Relaxed point defects in Hf5Al2C3 (R-3m)

Each is one defect in a periodic cell, named by the atoms that it adds and removes. Nearby atoms may have rearranged, and its site needn't be the most stable one. Unless it was free, the lattice is the bulk crystal's, which may come from another functional.

One interstitial S atom (Al14C21Hf35S), relaxed in r2SCAN with the lattice free:
71
Lattice="8.1954 2.8537 -0.0003 9.8376 11.4058 -0.0021 -16.3956 -19.0134 16.9191" pbc="T T T"
Hf 4.891 2.881 0.008
Hf 8.166 2.871 -0.001
Hf 8.173 8.591 0.022
Hf 11.443 8.585 0.003
C 4.893 4.783 1.349
C 8.176 4.779 1.344
C 3.268 1.936 1.367
C 6.524 1.925 1.418
C 9.801 7.651 1.368
C 11.445 10.471 1.362
C 14.753 10.508 1.405
Hf 1.623 0.954 2.504
Hf 6.536 3.859 2.54
Hf 8.181 6.633 2.534
Hf 13.108 9.53 2.511
Hf -0.02 -1.868 2.64
Hf 4.862 1.018 2.634
Hf 11.434 6.709 2.575
Al -0.432 -3.809 4.894
Al 1.95 -2.787 4.882
Al 2.931 -0.247 4.888
S 6.376 1.071 4.867
Al 2.245 2.365 4.888
Al 4.899 3.275 4.886
Al 8.25 3.433 4.89
Al 6.532 5.782 4.887
Hf -0.015 -1.862 7.109
Hf 4.852 1.008 7.11
Hf -1.662 -4.795 7.229
Hf 1.594 -4.698 7.184
Hf 3.275 -1.882 7.247
Hf 6.537 3.863 7.22
Hf 1.623 0.948 7.262
C 4.91 -0.906 8.421
C 6.524 1.921 8.389
C -4.945 -6.626 8.482
C -1.661 -6.634 8.495
C -0.035 -3.764 8.462
C 1.608 -0.941 8.464
C 3.268 1.931 8.455
Hf -1.67 -2.814 9.648
Hf -4.94 -8.532 9.677
Hf -3.305 -5.672 9.725
Hf -0.011 -5.672 9.706
Hf 1.601 -2.825 9.692
Hf 3.27 0.028 9.696
Hf 8.162 2.858 9.689
Al -8.23 -10.443 12.017
Al -4.92 -10.417 12.011
Al -3.303 -7.597 12.018
Al -1.663 -4.679 12.016
Al 1.638 -4.732 12.018
Al -0.056 -1.874 12.013
Al 3.243 -1.861 12.021
Hf -3.301 -5.676 14.346
Hf -11.504 -14.228 14.36
Hf -6.584 -11.375 14.355
Hf -4.94 -8.528 14.357
Hf -1.661 -8.524 14.356
Hf -0.027 -5.674 14.356
Hf 1.617 -2.824 14.351
C -9.861 -15.183 15.532
C -8.219 -12.326 15.531
C -4.942 -12.331 15.528
C -6.585 -9.478 15.532
C -3.304 -9.475 15.533
C -4.943 -6.628 15.528
C -1.662 -6.624 15.532
Hf -9.86 -13.278 16.899
Hf -6.574 -13.275 16.908
Hf -3.295 -7.571 16.912
